Monoclinic KNa2Ga3Te6 from first principles

This crystal was modelled from RbScTe2 (R-3m; itself a constructed crystal) by replacing Rb by Na, then replacing Sc by Ga, then replacing 33.3% of the Na by K in an ordered pattern.

r2SCAN: meta-GGA DFT (VASP), gave the structure
PBEsol: plane-wave DFT (GPAW), relaxed for itself
PET-MAD-S 1.6: machine-learned potential, relaxed for itself
OFR2: meta-GGA DFT (VASP), at the r2SCAN geometry

Computing times, on virtual CPUs of a shared Intel Xeon server
Method | k-points | One run
r2SCAN (VASP) | 5×5×4 | not given
r2SCAN (GPAW) | 5×5×4 | 12 min on 8 CPUs
PBEsol (GPAW) | 5×5×4 | 3.8 min on 2 CPUs
OFR2 (VASP) | 5×5×4 | not given
HSE06 (VASP) | 6×6×4 | not given
PET-MAD-S 1.6 | n/a | under 1 s on 1 CPU
One run is the wall time to compute the 12-atom cell from scratch, at fixed geometry with those k-points, plus any analysis of its bands, orbitals and charges, which differs between methods. HSE06 (VASP) takes its exact exchange from every second k-point along each axis.

A machine-learned potential finds that this structure, once disturbed, distorts and gains at least 119 meV per atom. OFR2 is an orbital-free form of r2SCAN, made for metals, which takes the density's Laplacian in place of the kinetic energy density. The density of states is a broadened average over interpolated bands, and can be 20% or more from the value at the Fermi level itself.

data_KNa2Ga3Te6
_symmetry_space_group_name_H-M 'C2/m'
_symmetry_Int_Tables_number 12
_cell_length_a 7.175
_cell_length_b 12.414
_cell_length_c 8.136
_cell_angle_alpha 90
_cell_angle_beta 106.78
_cell_angle_gamma 90
loop_
_atom_site_label
_atom_site_fract_x
_atom_site_fract_y
_atom_site_fract_z
Ga1 0 0.5 0.5
Ga2 0 0.1681 0.5
K1 0 0 0
Na1 0 0.3317 0
Te1 0.239 0 0.6948
Te2 0.2722 0.1715 0.2953

Method | Formation energy (eV/atom) | Volume per atom (Å³) | Bulk modulus (GPa) | Density of states within 0.4 eV of E_F (states/eV per atom)
r2SCAN | −0.559 | 28.91 | n/a | 0.27
PBEsol | −0.451 | 28.05 | n/a | 0.35
PET-MAD-S 1.6 | −0.583 | 28.87 | 34 | n/a
OFR2 | n/a | n/a | n/a | 0.33

It has no band gap in r2SCAN, and the states at the Fermi level are mainly Te p.

At 0 K, PET-MAD-S 1.6 finds no imaginary vibration at the zone centre.